Relaxed surfaces of Mg3Sb2 (C2/m)

Miller indices refer to the conventional cell with roughly a = 8.1 Å, b = 14.0 Å, c = 23.3 Å, beta = 102.8°. A slab's termination, or an adsorbate's site, needn't be the most stable one. Unless it was free, the lattice is the bulk crystal's, which may come from another functional.

A (001) slab (54 Mg and 36 Sb atoms), relaxed in r2SCAN:
90
Lattice="8.0682 0 0 0.0476 13.9469 0 0 0 37.0394" pbc="T T F"
Mg 0.097 4.633 8.106
Mg 0.104 9.293 8.108
Mg 0.135 13.928 8.136
Sb 6.759 2.321 8.758
Sb 2.686 4.597 8.828
Sb 6.803 6.966 8.791
Sb 2.706 9.295 8.784
Sb 6.789 11.606 8.801
Sb 2.744 13.924 8.83
Mg 5.291 0.006 9.68
Mg 5.277 4.663 9.656
Mg 5.281 9.271 9.668
Mg 1.477 2.283 9.844
Mg 1.546 6.958 9.819
Mg 1.525 11.615 9.836
Mg 6.785 2.343 11.732
Mg 2.649 9.297 11.742
Mg 2.63 4.573 11.783
Mg 6.858 6.949 11.75
Mg 6.812 11.542 11.773
Mg 2.767 13.909 11.802
Sb 5.397 4.632 12.531
Sb 5.392 9.254 12.554
Sb 5.482 13.932 12.563
Sb 1.354 2.276 12.742
Sb 1.394 6.951 12.73
Sb 1.407 11.59 12.728
Mg 4.087 6.93 13.515
Mg 0.067 13.898 13.603
Mg 5.253 0.178 15.436
Mg 5.455 4.584 15.41
Mg 5.327 9.491 15.434
Mg 1.257 7.169 15.546
Mg 1.403 11.554 15.542
Mg 1.234 2.522 15.551
Sb 4.054 7.022 16.323
Sb 8.008 0.062 16.418
Sb 3.928 2.444 16.558
Sb 8.037 4.832 16.629
Sb 7.94 9.41 16.627
Sb 4.061 11.794 16.554
Mg 2.53 0.115 17.577
Mg 2.715 4.868 17.585
Mg 6.745 11.843 17.647
Mg 6.531 7.087 17.653
Mg 4.161 2.381 19.386
Mg 3.994 11.572 19.393
Mg 7.977 4.6 19.455
Mg 0.094 9.353 19.463
Sb 2.752 0.057 20.412
Sb 2.654 4.636 20.411
Sb 6.763 7.024 20.482
Sb 6.678 11.621 20.486
Sb 2.683 9.406 20.621
Sb 6.638 2.446 20.716
Mg 1.366 2.299 21.493
Mg 1.389 6.946 21.489
Mg 1.268 11.86 21.497
Mg 5.236 4.884 21.629
Mg 5.438 9.29 21.604
Mg 5.412 13.923 21.605
Mg 2.604 9.517 23.436
Mg 6.605 2.537 23.525
Sb 1.229 2.517 24.309
Sb 1.269 7.192 24.297
Sb 1.264 11.825 24.312
Sb 5.3 0.213 24.485
Sb 5.295 4.836 24.509
Sb 5.257 9.483 24.476
Mg 7.972 9.506 25.237
Mg 8.043 0.171 25.298
Mg 3.833 2.519 25.289
Mg 8.062 4.895 25.257
Mg 3.907 7.125 25.307
Mg 3.927 11.873 25.266
Mg 1.077 2.51 27.221
Mg 1.146 7.185 27.195
Mg 1.146 11.799 27.204
Mg 5.41 0.197 27.371
Mg 5.415 4.805 27.384
Mg 5.401 9.462 27.359
Sb 3.888 2.502 28.249
Sb 8.005 4.87 28.211
Sb 7.995 9.491 28.209
Sb 3.95 11.808 28.238
Sb 7.985 0.173 28.255
Sb 3.932 7.147 28.281
Mg 2.52 0.175 28.931
Mg 2.527 4.834 28.934
Mg 2.536 9.486 28.904

A (001) slab (27 Mg and 18 Sb atoms), relaxed in r2SCAN with the first 23 atoms held:
45
Lattice="8.0443 0 0 4.0222 6.9941 0 0 0 35.0544" pbc="T T F"
Sb 2.815 0 11.79
Sb 6.731 2.392 12.012
Sb 2.709 4.602 12.012
Mg 4.027 2.226 13.036
Mg 8.049 4.768 13.036
Mg 6.895 2.226 14.845
Mg 2.873 4.768 14.845
Sb 4.191 2.392 15.869
Sb 8.213 4.602 15.869
Sb 0.062 0 16.091
Mg 5.285 0 16.99
Mg 1.559 2.341 16.968
Mg 5.581 4.653 16.968
Mg 7.994 0 18.901
Sb 5.339 0 19.839
Sb 9.35 2.304 19.81
Sb 5.328 4.691 19.81
Mg 2.695 0 20.721
Mg 6.644 2.381 20.685
Mg 10.667 4.613 20.685
Mg 5.375 0 22.729
Mg 9.365 2.301 22.706
Mg 5.343 4.693 22.706
Mg 0.081 0 7.538
Mg 4.269 2.439 7.628
Mg 8.292 4.555 7.628
Sb 5.482 0 7.929
Sb 1.557 2.251 7.991
Sb 5.579 4.743 7.991
Mg 2.888 0 9.032
Mg 5.634 0 10.831
Mg 9.367 2.345 10.881
Mg 5.344 4.649 10.881
Sb 2.688 0 23.619
Sb 6.686 2.332 23.589
Sb 10.708 4.662 23.589
Mg 0.007 0 24.543
Mg 6.382 2.411 26.411
Mg 10.404 4.583 26.411
Mg 2.79 0 26.467
Sb 7.887 0 27.367
Sb 3.779 2.384 27.69
Sb 7.801 4.61 27.69
Mg 9.15 2.304 28.267
Mg 5.127 4.69 28.267
